Relaxed crystal structures

Mg3BiN (Pm-3m), relaxed in r2SCAN+rVV10:
{"group": "Pm-3m", "cell": {"a": 4.384}, "sites": [["Mg", "3c", 0, 0.5, 0.5], ["Bi", "1a", 0, 0, 0], ["N", "1b", 0.5, 0.5, 0.5]]}

Ba3AsN (P63/mmc), relaxed in r2SCAN+rVV10:
{"group": "P6_3/mmc", "cell": {"a": 7.27, "c": 6.51}, "sites": [["Ba", "6h", 0.8351, 0.6702, 0.25], ["As", "2c", "1/3", "2/3", 0.25], ["N", "2a", 0, 0, 0]]}

Ba3BiN (R-3m), relaxed in r2SCAN+rVV10:
{"group": "R-3m", "cell": {"a": 7.671, "c": 29.683}, "sites": [["Ba", "9e", 0.5, 0, 0], ["Ba", "18h", 0.1759, 0.8241, 0.1102], ["Bi", "3a", 0, 0, 0], ["Bi", "6c", 0, 0, 0.2254], ["N", "3b", 0, 0, 0.5], ["N", "6c", 0, 0, 0.3883]]}

Ba3BiN (R-3m), relaxed in r2SCAN+rVV10:
{"group": "R-3m", "cell": {"a": 7.649, "c": 49.689}, "sites": [["Ba", "9e", 0.5, 0, 0], ["Ba", "18h", 0.1752, 0.8248, 0.0658], ["Ba", "18h", 0.4913, 0.5087, 0.1331], ["Bi", "3a", 0, 0, 0], ["Bi", "6c", 0, 0, 0.2687], ["Bi", "6c", 0, 0, 0.1332], ["N", "3b", 0, 0, 0.5], ["N", "6c", 0, 0, 0.3662], ["N", "6c", 0, 0, 0.4332]]}

Sr3BiN (P63/mmc), relaxed in r2SCAN+rVV10:
{"group": "P6_3/mmc", "cell": {"a": 7.336, "c": 12.283}, "sites": [["Sr", "6g", 0.5, 0, 0], ["Sr", "6h", 0.8205, 0.641, 0.25], ["Bi", "2a", 0, 0, 0], ["Bi", "2c", "1/3", "2/3", 0.25], ["N", "4f", "1/3", "2/3", 0.6177]]}

Sr3BiN (P63/mmc), relaxed in r2SCAN+rVV10:
{"group": "P6_3/mmc", "cell": {"a": 7.278, "c": 6.339}, "sites": [["Sr", "6h", 0.8455, 0.691, 0.25], ["Bi", "2c", "1/3", "2/3", 0.25], ["N", "2a", 0, 0, 0]]}

BNTe3 (P321), relaxed in r2SCAN+rVV10:
{"group": "P321", "cell": {"a": 4.3, "c": 23.18}, "sites": [["Te", "1b", 0, 0, 0.5], ["Te", "2d", "1/3", "2/3", 0.5777], ["Te", "2d", "1/3", "2/3", 0.306], ["Te", "2c", 0, 0, 0.7711], ["Te", "2d", "1/3", "2/3", 0.8477], ["B", "3e", 0.3333, 0, 0], ["N", "3e", 0.6667, 0, 0]]}

Mg3BiN (P63/mmc), relaxed in r2SCAN+rVV10:
{"group": "P6_3/mmc", "cell": {"a": 6.247, "c": 15.293}, "sites": [["Mg", "6h", 0.5196, 0.0392, 0.25], ["Mg", "12k", 0.8338, 0.6676, 0.0807], ["Bi", "2b", 0, 0, 0.25], ["Bi", "4f", "1/3", "2/3", 0.0928], ["N", "2a", 0, 0, 0], ["N", "4f", "1/3", "2/3", 0.8465]]}

Mg3BiN (P63/mmc), relaxed in r2SCAN+rVV10:
{"group": "P6_3/mmc", "cell": {"a": 6.233, "c": 5.543}, "sites": [["Mg", "6h", 0.8531, 0.7062, 0.25], ["Bi", "2c", "1/3", "2/3", 0.25], ["N", "2a", 0, 0, 0]]}
